Relaxed structures from a DFT study of a vacancy of Mo in free-standing monolayer MoS2 (2H) under 2% biaxial compression

They can include metastable forms and reference structures, such as a clean host or a free molecule. Learned potentials proposed many of the starting structures, and made any amorphous part.

A slab (Mo35S72, charge +1, net moment 1 μB), relaxed in r2SCAN+rVV10:
107
Lattice="18.6531 0 0 -9.3265 16.154 0 0 0 19" pbc="T T F"
S 0.036 1.796 7.843
S 3.123 1.804 7.83
S -7.751 15.281 7.833
S -4.638 15.251 7.848
S 15.57 1.749 7.914
S 6.235 1.802 7.865
S 9.34 1.797 7.886
S 12.45 1.788 7.9
S -1.549 4.474 7.871
S 1.564 4.515 7.852
S 4.678 4.499 7.867
S 7.784 4.494 7.881
S 10.887 4.485 7.887
S 13.994 4.468 7.886
S -3.112 7.173 7.875
S 0 7.183 7.87
S 3.115 7.187 7.878
S 6.226 7.189 7.887
S 9.328 7.185 7.887
S 12.432 7.176 7.882
S -4.67 9.872 7.874
S -1.556 9.87 7.877
S 1.555 9.873 7.886
S 4.663 9.875 7.898
S 7.773 9.885 7.9
S 10.866 9.882 7.884
S -6.227 12.573 7.866
S -3.106 12.562 7.868
S 0.002 12.564 7.885
S 3.107 12.563 7.903
S 6.209 12.566 7.932
S 9.299 12.604 7.91
S 4.664 15.247 7.933
S -1.545 15.258 7.876
S 1.559 15.254 7.897
S 7.803 15.271 8.001
Mo 3.109 -0.001 9.398
Mo 6.22 0.009 9.442
Mo 1.554 2.695 9.399
Mo 4.664 2.693 9.433
Mo 0.004 5.382 9.44
Mo 3.118 5.383 9.445
Mo -3.115 10.77 9.45
Mo 12.427 10.776 9.45
Mo -7.775 13.507 9.445
Mo -4.665 13.467 9.436
Mo 9.325 0.002 9.464
Mo 12.425 0.001 9.485
Mo -1.514 2.667 9.452
Mo 7.778 2.696 9.456
Mo 10.89 2.694 9.469
Mo 14.01 2.68 9.477
Mo 6.224 5.387 9.457
Mo 9.333 5.388 9.464
Mo 12.442 5.381 9.462
Mo 15.546 5.375 9.451
Mo -1.557 8.072 9.451
Mo 1.552 8.072 9.456
Mo 4.665 8.074 9.466
Mo 7.778 8.082 9.47
Mo 10.881 8.083 9.462
Mo 13.988 8.076 9.454
Mo -0.006 10.766 9.46
Mo 3.102 10.764 9.475
Mo 6.213 10.758 9.486
Mo 9.326 10.791 9.475
Mo -1.561 13.463 9.454
Mo 1.547 13.458 9.474
Mo 4.645 13.45 9.501
Mo 7.746 13.486 9.524
Mo 6.23 16.117 9.527
S 0.021 1.69 10.915
S -7.865 15.335 10.898
S 3.091 1.784 10.992
S 6.212 1.799 11.022
S 9.326 1.799 11.04
S -1.538 4.477 11.018
S 1.554 4.47 11.008
S 4.665 4.479 11.024
S 7.776 4.488 11.037
S 10.887 4.491 11.043
S 14.002 4.487 11.041
S -3.108 7.173 11.029
S -0.003 7.17 11.028
S 3.105 7.168 11.033
S 6.222 7.176 11.042
S 9.334 7.181 11.043
S 12.439 7.181 11.036
S -4.669 9.877 11.028
S -1.565 9.867 11.03
S 1.542 9.861 11.041
S 10.887 9.882 11.04
S -6.221 12.586 11.014
S -3.12 12.568 11.025
S -0.017 12.56 11.04
S -4.68 15.264 11.005
S -1.567 15.259 11.031
S 12.442 1.8 11.055
S 15.579 1.788 11.061
S 4.653 9.858 11.054
S 7.781 9.873 11.055
S 6.19 12.535 11.076
S 3.084 12.55 11.064
S 9.339 12.598 11.058
S 4.625 15.246 11.076
S 1.537 15.254 11.053
S 7.667 15.193 11.17

A slab (Mo35S72, charge +1, net moment 3 μB), relaxed in r2SCAN+rVV10:
107
Lattice="18.6531 0 0 -9.3265 16.154 0 0 0 19" pbc="T T F"
S 3.131 1.808 7.908
S 6.231 1.8 7.921
S 9.333 1.798 7.923
S 12.444 1.793 7.925
S 15.573 1.767 7.93
S -1.54 4.472 7.92
S 1.559 4.484 7.915
S 4.675 4.496 7.921
S 7.781 4.492 7.922
S 10.886 4.488 7.922
S 13.996 4.476 7.92
S -3.109 7.171 7.921
S 0 7.174 7.92
S 3.11 7.176 7.922
S 6.224 7.184 7.923
S 9.33 7.184 7.922
S 12.435 7.179 7.92
S -4.67 9.876 7.921
S -1.559 9.869 7.921
S 1.549 9.866 7.923
S 4.659 9.866 7.925
S 7.775 9.879 7.925
S 10.874 9.882 7.92
S -6.223 12.583 7.919
S -3.112 12.566 7.919
S -0.007 12.562 7.923
S 3.094 12.555 7.924
S 6.19 12.552 7.923
S 9.316 12.602 7.93
S 4.64 15.238 7.922
S -4.663 15.261 7.914
S -1.556 15.259 7.922
S 1.548 15.255 7.925
S 0.027 1.727 7.96
S -7.813 15.309 7.953
S 7.769 15.254 7.998
Mo 3.116 0.029 9.49
Mo 6.219 0.006 9.498
Mo 9.324 0.002 9.501
Mo 12.428 -0.001 9.504
Mo -1.51 2.674 9.498
Mo 1.583 2.684 9.492
Mo 4.677 2.7 9.498
Mo 7.781 2.697 9.5
Mo 10.889 2.693 9.501
Mo 14.008 2.682 9.5
Mo 0.006 5.377 9.497
Mo 3.115 5.382 9.499
Mo 6.227 5.39 9.5
Mo 9.334 5.388 9.5
Mo 12.442 5.382 9.498
Mo 15.547 5.37 9.496
Mo -1.556 8.071 9.497
Mo 1.553 8.07 9.499
Mo 4.664 8.073 9.501
Mo 7.777 8.083 9.501
Mo 10.882 8.084 9.498
Mo 13.988 8.075 9.496
Mo -3.114 10.771 9.497
Mo -0.006 10.765 9.5
Mo 3.102 10.762 9.502
Mo 6.214 10.762 9.504
Mo 9.326 10.789 9.501
Mo 12.424 10.779 9.496
Mo 4.643 13.45 9.506
Mo -7.765 13.508 9.496
Mo -4.667 13.47 9.495
Mo -1.561 13.463 9.499
Mo 1.545 13.459 9.502
Mo 7.727 13.456 9.509
Mo 6.191 16.119 9.509
S 0.019 1.706 11.01
S -7.841 15.318 11.005
S 3.124 1.803 11.079
S 6.229 1.799 11.078
S 9.333 1.798 11.078
S 12.444 1.796 11.079
S 15.572 1.773 11.076
S -1.541 4.474 11.071
S 1.557 4.478 11.077
S 4.673 4.494 11.078
S 7.781 4.492 11.078
S 10.888 4.489 11.077
S 13.998 4.479 11.076
S -3.109 7.171 11.072
S -0.002 7.173 11.075
S 3.108 7.174 11.078
S 6.224 7.183 11.079
S 9.332 7.184 11.077
S 12.437 7.18 11.075
S -4.671 9.876 11.072
S -1.562 9.868 11.075
S 1.546 9.864 11.078
S 4.657 9.864 11.081
S 7.778 9.878 11.079
S 10.878 9.882 11.076
S 6.187 12.548 11.092
S -6.222 12.584 11.071
S -3.115 12.566 11.075
S -0.011 12.561 11.078
S 3.09 12.553 11.084
S 9.323 12.599 11.075
S 4.635 15.238 11.091
S 7.736 15.234 11.058
S -4.671 15.262 11.076
S -1.559 15.258 11.077
S 1.545 15.255 11.08

A slab (Mo35S72, charge +1, net moment 1 μB), relaxed in r2SCAN+rVV10:
107
Lattice="18.6531 0 0 -9.3265 16.154 0 0 0 19" pbc="T T F"
S 6.224 7.176 7.746
S -0.029 1.81 7.832
S 6.198 1.764 7.797
S 9.319 1.789 7.765
S 12.442 1.796 7.763
S 15.578 1.774 7.811
S 4.65 4.441 7.771
S -1.556 4.515 7.768
S 1.547 4.452 7.787
S 7.768 4.475 7.752
S 10.881 4.487 7.752
S 13.991 4.481 7.762
S -3.114 7.193 7.766
S -0.001 7.183 7.761
S 3.109 7.167 7.752
S 9.334 7.19 7.753
S 12.436 7.189 7.765
S -4.667 9.896 7.802
S -1.567 9.886 7.783
S 1.55 9.875 7.76
S 4.674 9.879 7.753
S 7.806 9.907 7.773
S 10.897 9.905 7.798
S -3.145 12.585 7.848
S -0.019 12.567 7.784
S 3.106 12.563 7.763
S 6.246 12.59 7.79
S -1.576 15.247 7.802
S 4.639 15.244 7.771
S 1.54 15.254 7.767
S 7.748 15.278 7.84
S 3.043 1.667 7.879
S -6.229 12.629 7.892
S 9.402 12.686 7.883
S -4.724 15.232 7.891
Mo 12.42 0.003 9.343
Mo 7.77 2.69 9.345
Mo 10.88 2.694 9.335
Mo 13.995 2.689 9.349
Mo 3.108 5.376 9.339
Mo 6.216 5.377 9.326
Mo 9.324 5.386 9.326
Mo 12.433 5.384 9.334
Mo 15.533 5.396 9.341
Mo -1.553 8.081 9.346
Mo 1.56 8.076 9.332
Mo 4.668 8.074 9.322
Mo 7.778 8.082 9.326
Mo 10.881 8.08 9.346
Mo 3.112 10.765 9.333
Mo 6.224 10.773 9.341
Mo 1.551 13.458 9.347
Mo 9.325 0.001 9.353
Mo 1.546 2.694 9.414
Mo 4.656 2.662 9.378
Mo -1.533 2.753 9.377
Mo -0.002 5.398 9.351
Mo -4.665 8.078 9.353
Mo -6.209 10.764 9.409
Mo -3.106 10.766 9.389
Mo 0.002 10.768 9.353
Mo 9.348 10.791 9.381
Mo -1.55 13.461 9.389
Mo 4.65 13.456 9.354
Mo 7.766 13.468 9.421
Mo -3.1 16.149 9.407
Mo 6.177 16.105 9.379
Mo -4.67 13.465 9.48
S -8.52 15.686 9.479
Mo -7.678 13.448 9.561
Mo -6.16 16.079 9.558
S 9.332 1.805 10.92
S 12.43 1.801 10.919
S 15.556 1.789 10.93
S -1.564 4.546 10.94
S 1.554 4.521 10.943
S 4.67 4.49 10.917
S 7.772 4.496 10.907
S 10.874 4.491 10.907
S 13.983 4.489 10.918
S -3.109 7.182 10.924
S 0.01 7.195 10.921
S 3.119 7.18 10.906
S 6.221 7.177 10.897
S 9.319 7.174 10.907
S 12.43 7.169 10.92
S -1.536 9.859 10.941
S 1.567 9.864 10.915
S 4.667 9.861 10.906
S 7.772 9.864 10.919
S 3.099 12.547 10.923
S 6.185 12.545 10.946
S 0.02 12.554 10.941
S 4.608 15.236 10.942
S 1.552 15.255 10.925
S 3.108 1.822 11.013
S 6.235 1.815 10.952
S -0.045 1.877 10.952
S -4.648 9.837 10.961
S 10.872 9.846 10.954
S -3.068 12.541 10.994
S 9.302 12.551 11.018
S 7.675 15.25 10.961
S -1.518 15.26 10.961
S -6.179 12.478 11.087
S -4.571 15.267 11.085
S -7.66 15.193 11.254

A slab (Mo35S72, charge +1, net moment 3 μB), relaxed in HSE06:
107
Lattice="18.5239 0 0 -9.262 16.0422 0 0 0 19" pbc="T T F"
S 3.112 1.796 7.916
S 6.191 1.788 7.927
S 9.271 1.786 7.931
S 12.359 1.781 7.934
S 15.464 1.755 7.938
S -1.528 4.44 7.928
S 13.901 4.446 7.929
S 1.548 4.453 7.921
S 4.644 4.467 7.927
S 7.729 4.462 7.929
S 10.813 4.457 7.931
S -3.087 7.122 7.931
S 0 7.125 7.928
S 3.089 7.128 7.929
S 6.182 7.136 7.93
S 9.267 7.135 7.93
S 12.351 7.131 7.93
S -4.638 9.809 7.931
S -1.549 9.801 7.93
S 1.538 9.798 7.931
S 4.626 9.799 7.932
S 7.721 9.812 7.933
S 10.8 9.816 7.929
S -6.18 12.499 7.929
S -3.091 12.48 7.929
S -0.007 12.475 7.931
S 3.071 12.468 7.932
S 6.145 12.465 7.928
S 9.252 12.514 7.937
S 1.537 15.149 7.933
S 4.607 15.132 7.929
S -4.63 15.156 7.921
S -1.544 15.153 7.93
S 0.028 1.71 7.966
S 7.711 15.146 7.999
S -7.764 15.209 7.965
Mo 3.098 0.031 9.491
Mo 6.176 0.006 9.497
Mo 9.26 0.003 9.501
Mo -1.498 2.653 9.497
Mo 1.576 2.666 9.491
Mo 4.647 2.683 9.495
Mo 7.729 2.679 9.499
Mo 10.815 2.675 9.501
Mo 13.912 2.664 9.502
Mo 0.006 5.339 9.496
Mo 3.093 5.345 9.497
Mo 12.358 5.346 9.499
Mo 15.442 5.332 9.497
Mo 6.185 5.354 9.498
Mo 9.271 5.352 9.499
Mo -4.632 8.021 9.498
Mo -1.544 8.015 9.498
Mo 1.543 8.015 9.499
Mo 4.632 8.018 9.5
Mo 7.724 8.028 9.5
Mo 10.808 8.029 9.499
Mo -3.093 10.697 9.498
Mo -0.006 10.691 9.5
Mo 3.08 10.688 9.502
Mo 6.169 10.689 9.503
Mo 9.262 10.715 9.501
Mo 12.338 10.708 9.498
Mo -7.712 13.417 9.497
Mo -4.635 13.378 9.497
Mo -1.549 13.371 9.499
Mo 1.534 13.365 9.502
Mo 4.61 13.357 9.506
Mo 7.672 13.361 9.508
Mo 3.081 16.041 9.504
Mo 6.146 16.006 9.508
S 0.025 1.692 11.004
S 7.688 15.133 11.042
S -7.783 15.216 11.004
S 3.107 1.794 11.069
S 6.187 1.788 11.067
S 9.269 1.787 11.07
S 12.358 1.784 11.071
S 15.466 1.762 11.067
S -1.527 4.44 11.064
S 1.547 4.448 11.069
S 13.902 4.449 11.069
S 4.642 4.464 11.067
S 7.728 4.462 11.069
S 10.813 4.459 11.069
S -3.086 7.121 11.065
S -0.001 7.122 11.067
S 3.087 7.124 11.068
S 6.181 7.134 11.069
S 9.268 7.135 11.069
S 12.352 7.131 11.067
S -4.638 9.809 11.065
S -1.55 9.799 11.067
S 1.536 9.796 11.07
S 4.625 9.795 11.072
S 7.723 9.81 11.07
S 10.803 9.815 11.069
S -6.18 12.499 11.065
S -3.093 12.48 11.067
S -0.01 12.474 11.07
S 3.068 12.466 11.075
S 6.143 12.461 11.083
S 9.258 12.512 11.067
S 1.534 15.15 11.072
S 4.602 15.132 11.084
S -4.636 15.158 11.069
S -1.548 15.154 11.069

A slab (Mo35S72, charge +1, net moment 1 μB), relaxed in HSE06:
107
Lattice="18.5239 0 0 -9.262 16.0422 0 0 0 19" pbc="T T F"
S 6.183 7.125 7.743
S -0.037 1.788 7.845
S 6.154 1.751 7.797
S 9.256 1.775 7.768
S 12.359 1.783 7.773
S 15.473 1.761 7.829
S 1.533 4.414 7.792
S 4.618 4.407 7.771
S 7.716 4.442 7.752
S 13.897 4.447 7.772
S -1.546 4.482 7.777
S 10.809 4.454 7.757
S -3.092 7.143 7.772
S -0.001 7.131 7.765
S 3.087 7.115 7.751
S 9.273 7.138 7.752
S 12.353 7.138 7.768
S -4.634 9.829 7.805
S -1.556 9.818 7.786
S 1.539 9.806 7.76
S 4.644 9.811 7.751
S 7.755 9.84 7.771
S 10.823 9.837 7.797
S -3.123 12.498 7.85
S -0.018 12.481 7.786
S 3.085 12.478 7.765
S 6.206 12.508 7.793
S -1.568 15.141 7.804
S 1.53 15.148 7.772
S 4.608 15.14 7.778
S 7.697 15.182 7.848
S 3.02 1.652 7.885
S -6.183 12.547 7.891
S 9.342 12.601 7.886
S -4.697 15.123 7.892
Mo 9.258 0 9.348
Mo 12.333 0.001 9.342
Mo 7.715 2.67 9.338
Mo 10.805 2.674 9.332
Mo 3.087 5.337 9.331
Mo 6.173 5.339 9.316
Mo 9.261 5.348 9.318
Mo 12.348 5.347 9.332
Mo -0.002 5.361 9.349
Mo 15.427 5.361 9.342
Mo -4.633 8.024 9.348
Mo -1.541 8.026 9.342
Mo 1.551 8.02 9.324
Mo 4.638 8.017 9.31
Mo 7.725 8.027 9.316
Mo 10.807 8.025 9.338
Mo 0.003 10.693 9.346
Mo 3.092 10.689 9.324
Mo 6.183 10.701 9.331
Mo 1.541 13.364 9.342
Mo 4.618 13.363 9.35
Mo 4.625 2.642 9.371
Mo -1.52 2.739 9.385
Mo 1.537 2.671 9.415
Mo 13.898 2.671 9.354
Mo -6.167 10.692 9.4
Mo -3.084 10.692 9.383
Mo 9.287 10.716 9.372
Mo -1.54 13.367 9.383
Mo 7.717 13.376 9.417
Mo -3.082 16.037 9.4
Mo 6.13 15.989 9.386
Mo -4.635 13.371 9.475
S -8.483 15.591 9.519
Mo -7.617 13.369 9.555
Mo -6.125 15.955 9.555
S 6.192 1.802 10.937
S 9.265 1.791 10.907
S 12.341 1.786 10.911
S 15.448 1.776 10.929
S -1.552 4.522 10.934
S 1.547 4.491 10.929
S 4.639 4.459 10.9
S 7.718 4.465 10.89
S 10.797 4.461 10.895
S 13.886 4.461 10.911
S -3.087 7.137 10.912
S 0.013 7.147 10.907
S 3.1 7.13 10.887
S 6.179 7.127 10.878
S 9.254 7.125 10.89
S 12.343 7.122 10.907
S -4.617 9.772 10.946
S -1.523 9.792 10.926
S 1.558 9.795 10.899
S 4.637 9.792 10.887
S 7.719 9.795 10.9
S 10.797 9.778 10.937
S 0.02 12.466 10.927
S 3.078 12.457 10.908
S 6.146 12.457 10.93
S 1.537 15.147 10.913
S 4.569 15.125 10.935
S -1.511 15.154 10.946
S 3.087 1.81 11
S -0.046 1.875 10.953
S -3.045 12.452 10.983
S 9.239 12.464 11
S 7.612 15.142 10.958
S -6.14 12.393 11.071
S -4.541 15.162 11.07
S -7.602 15.084 11.257

A slab (Mo35S72, charge +1, net moment 1 μB), relaxed in HSE06:
107
Lattice="18.5239 0 0 -9.262 16.0422 0 0 0 19" pbc="T T F"
S 0.032 1.787 7.847
S 3.105 1.794 7.831
S -7.694 15.174 7.839
S 15.46 1.736 7.929
S 6.194 1.789 7.873
S 9.277 1.785 7.896
S 12.365 1.777 7.912
S -1.539 4.443 7.879
S 13.897 4.437 7.898
S 1.552 4.486 7.857
S 4.646 4.47 7.874
S 7.732 4.464 7.89
S 10.813 4.455 7.898
S -3.089 7.124 7.886
S 0 7.134 7.879
S 3.094 7.139 7.885
S 6.185 7.141 7.896
S 9.265 7.136 7.898
S 12.347 7.128 7.893
S -4.637 9.804 7.885
S -1.544 9.802 7.886
S 1.545 9.806 7.895
S 4.633 9.809 7.906
S 7.721 9.819 7.91
S 10.792 9.815 7.896
S -6.183 12.486 7.876
S -3.083 12.474 7.878
S 0.003 12.477 7.894
S 3.087 12.477 7.913
S 6.168 12.484 7.942
S 9.233 12.52 7.925
S -4.6 15.143 7.854
S 1.55 15.15 7.907
S 4.635 15.142 7.943
S -1.532 15.153 7.885
S 7.756 15.172 8.019
Mo 3.091 0 9.392
Mo 6.177 0.008 9.442
Mo 1.545 2.676 9.395
Mo 4.633 2.675 9.43
Mo 0.004 5.345 9.441
Mo 3.096 5.346 9.443
Mo -4.631 13.374 9.438
Mo 9.261 0.003 9.466
Mo 12.341 0 9.488
Mo -1.504 2.652 9.456
Mo 7.725 2.678 9.456
Mo 10.815 2.676 9.472
Mo 13.913 2.663 9.482
Mo 12.356 5.345 9.465
Mo 15.44 5.337 9.454
Mo 6.182 5.35 9.456
Mo 9.269 5.351 9.465
Mo -4.631 8.021 9.456
Mo -1.545 8.017 9.453
Mo 1.543 8.016 9.456
Mo 4.633 8.019 9.465
Mo 7.725 8.028 9.471
Mo 10.807 8.028 9.464
Mo -3.092 10.696 9.452
Mo -0.005 10.692 9.461
Mo 3.081 10.69 9.475
Mo 6.171 10.687 9.487
Mo 9.263 10.717 9.479
Mo 12.342 10.703 9.452
Mo -7.717 13.413 9.451
Mo -1.548 13.37 9.455
Mo 1.537 13.366 9.475
Mo 4.614 13.358 9.503
Mo 7.692 13.39 9.533
Mo 6.18 16.009 9.535
S 0.021 1.665 10.891
S -7.814 15.23 10.882
S 3.07 1.772 10.979
S 6.168 1.787 11.013
S 9.26 1.787 11.034
S -1.525 4.449 11.014
S 1.544 4.436 10.998
S 4.632 4.448 11.013
S 7.721 4.458 11.029
S 10.811 4.461 11.037
S 13.905 4.458 11.036
S -3.085 7.124 11.023
S -0.001 7.12 11.019
S 3.085 7.118 11.024
S 6.178 7.126 11.033
S 9.269 7.133 11.037
S 12.354 7.133 11.03
S -4.635 9.809 11.021
S -1.552 9.799 11.024
S 1.532 9.792 11.033
S 4.621 9.79 11.046
S 7.727 9.805 11.049
S 10.813 9.814 11.034
S -6.173 12.498 11.01
S -3.097 12.481 11.018
S -0.016 12.473 11.033
S 1.526 15.149 11.046
S -4.649 15.161 10.996
S -1.556 15.154 11.024
S 12.355 1.788 11.05
S 15.47 1.778 11.06
S 6.145 12.448 11.074
S 3.063 12.463 11.056
S 9.275 12.509 11.057
S 4.591 15.139 11.075
S 7.605 15.085 11.169

A slab (Mo35S72, net moment 2 μB), relaxed in HSE06:
107
Lattice="18.5239 0 0 -9.262 16.0422 0 0 0 19" pbc="T T F"
S 0.076 1.736 7.827
S 3.147 1.816 7.815
S 1.562 4.475 7.842
S -7.722 15.241 7.83
S -4.606 15.157 7.843
S 15.476 1.711 7.931
S 6.216 1.794 7.863
S 9.29 1.786 7.891
S 12.375 1.771 7.911
S -1.523 4.405 7.881
S 13.91 4.426 7.898
S 4.662 4.486 7.864
S 7.746 4.472 7.884
S 10.826 4.457 7.897
S -3.088 7.112 7.887
S -0.003 7.122 7.875
S 3.094 7.138 7.878
S 9.273 7.147 7.897
S 12.352 7.131 7.894
S 6.192 7.152 7.892
S -4.647 9.812 7.887
S -1.554 9.798 7.884
S 1.535 9.799 7.891
S 4.624 9.806 7.903
S 7.721 9.832 7.913
S 10.788 9.833 7.899
S -6.209 12.521 7.882
S -3.096 12.479 7.876
S -0.008 12.472 7.89
S 3.071 12.468 7.911
S 6.146 12.474 7.944
S 9.22 12.547 7.933
S 1.542 15.143 7.903
S 4.614 15.127 7.943
S -1.534 15.152 7.878
S 7.727 15.155 8.054
Mo 3.108 0.047 9.383
Mo 6.181 0.011 9.433
Mo -1.464 2.602 9.445
Mo 1.594 2.668 9.381
Mo 4.665 2.693 9.419
Mo 7.741 2.684 9.448
Mo 0.015 5.327 9.43
Mo 3.1 5.347 9.433
Mo 6.195 5.362 9.449
Mo -1.546 8.009 9.448
Mo 1.539 8.009 9.449
Mo -3.099 10.699 9.449
Mo -4.642 13.391 9.432
Mo -1.556 13.37 9.449
Mo -7.741 13.473 9.447
Mo 9.259 0.001 9.46
Mo 10.826 2.676 9.468
Mo 13.927 2.651 9.48
Mo -3.069 5.319 9.451
Mo 12.368 5.344 9.463
Mo 9.281 5.358 9.461
Mo -4.629 8.022 9.455
Mo 4.63 8.018 9.461
Mo 7.73 8.038 9.469
Mo 10.812 8.039 9.464
Mo -6.191 10.725 9.452
Mo -0.015 10.686 9.457
Mo 3.068 10.682 9.473
Mo 6.157 10.681 9.488
Mo 9.26 10.735 9.481
Mo 4.591 13.345 9.507
Mo 1.523 13.358 9.472
Mo 7.655 13.382 9.544
Mo 3.067 16.034 9.486
Mo 6.155 15.981 9.543
S 0.071 1.589 10.878
S -7.848 15.308 10.882
S 3.113 1.798 10.97
S 6.187 1.793 11.003
S 9.27 1.788 11.027
S 12.364 1.783 11.046
S -1.502 4.405 10.997
S 1.555 4.422 10.99
S 13.919 4.447 11.032
S 4.646 4.461 11.003
S 7.732 4.464 11.021
S 10.822 4.462 11.033
S -3.08 7.112 11.016
S -0.001 7.104 11.01
S 3.082 7.112 11.017
S 6.183 7.134 11.027
S 9.276 7.141 11.033
S 12.36 7.135 11.028
S -4.643 9.819 11.017
S -1.56 9.794 11.018
S 1.52 9.782 11.029
S 4.609 9.782 11.044
S 7.726 9.816 11.047
S 10.811 9.83 11.033
S -6.197 12.538 10.999
S -3.11 12.489 11.011
S -0.03 12.468 11.028
S 1.514 15.143 11.043
S -4.654 15.178 10.991
S -1.561 15.155 11.017
S 15.494 1.76 11.053
S 6.117 12.431 11.081
S 3.041 12.451 11.057
S 9.271 12.538 11.055
S 4.562 15.124 11.08
S 7.554 15.057 11.185

A slab (Mo35S72), relaxed in HSE06:
107
Lattice="18.5239 0 0 -9.262 16.0422 0 0 0 19" pbc="T T F"
S 15.51 1.74 7.813
S 0.006 1.843 7.835
S 6.152 1.755 7.806
S 9.259 1.774 7.774
S 12.37 1.775 7.77
S 1.548 4.444 7.808
S 4.618 4.414 7.787
S 7.717 4.443 7.764
S 13.91 4.442 7.77
S -1.538 4.499 7.782
S 10.814 4.451 7.76
S -0.002 7.147 7.775
S 3.086 7.127 7.769
S 6.18 7.126 7.763
S 9.272 7.137 7.764
S 12.355 7.137 7.774
S -3.091 7.151 7.778
S -4.64 9.834 7.812
S -1.562 9.824 7.797
S 1.531 9.811 7.777
S 4.633 9.806 7.769
S 7.748 9.835 7.787
S 10.818 9.837 7.806
S -0.027 12.482 7.797
S 3.071 12.47 7.775
S 6.187 12.479 7.808
S -1.575 15.143 7.812
S 1.523 15.144 7.778
S 4.597 15.124 7.782
S 7.668 15.115 7.833
S 3.019 1.667 7.891
S -3.13 12.502 7.857
S -6.192 12.555 7.894
S 9.328 12.594 7.891
S -4.707 15.127 7.895
Mo 7.719 2.669 9.346
Mo 10.816 2.67 9.332
Mo 13.921 2.657 9.34
Mo 6.176 5.339 9.332
Mo 9.267 5.344 9.326
Mo 12.357 5.34 9.332
Mo -3.093 5.367 9.344
Mo 3.094 5.356 9.349
Mo 1.545 8.029 9.342
Mo 4.634 8.019 9.331
Mo 7.726 8.024 9.332
Mo 10.81 8.022 9.346
Mo 3.081 10.689 9.342
Mo 6.171 10.684 9.349
Mo 3.068 16.037 9.344
Mo 9.255 -0.001 9.354
Mo 4.626 2.647 9.383
Mo -1.482 2.736 9.361
Mo 1.544 2.699 9.421
Mo 0.002 5.38 9.355
Mo -4.634 8.027 9.354
Mo -1.545 8.034 9.352
Mo -6.174 10.698 9.406
Mo -3.092 10.698 9.392
Mo -0.006 10.698 9.36
Mo 9.282 10.712 9.382
Mo -1.549 13.371 9.392
Mo 1.532 13.363 9.352
Mo 4.603 13.351 9.355
Mo 7.696 13.356 9.42
Mo -3.09 16.04 9.406
Mo 6.151 15.957 9.361
Mo -4.643 13.375 9.479
S -8.522 15.615 9.512
Mo -7.629 13.384 9.553
Mo -6.144 15.956 9.553
S 6.192 1.802 10.944
S 9.275 1.792 10.91
S 12.363 1.783 10.904
S 15.489 1.752 10.896
S 13.899 4.443 10.904
S -1.55 4.516 10.924
S 1.553 4.514 10.937
S 4.641 4.461 10.916
S 7.726 4.462 10.9
S 10.81 4.454 10.896
S -3.091 7.138 10.918
S 3.097 7.141 10.909
S 6.181 7.126 10.894
S 9.261 7.12 10.9
S 12.348 7.114 10.91
S 0.005 7.155 10.922
S -1.534 9.798 10.938
S 1.547 9.801 10.917
S 4.626 9.79 10.909
S 7.719 9.792 10.916
S 10.797 9.779 10.944
S 6.13 12.44 10.937
S 0.01 12.472 10.938
S 3.068 12.46 10.921
S 1.535 15.15 10.918
S 4.575 15.126 10.924
S 3.082 1.811 11.003
S -0.016 1.914 10.98
S -4.625 9.777 10.952
S -3.056 12.459 10.99
S 9.235 12.467 11.002
S 7.596 15.1 10.978
S -1.518 15.159 10.952
S -6.155 12.406 11.071
S -4.56 15.169 11.071
S -7.621 15.094 11.24
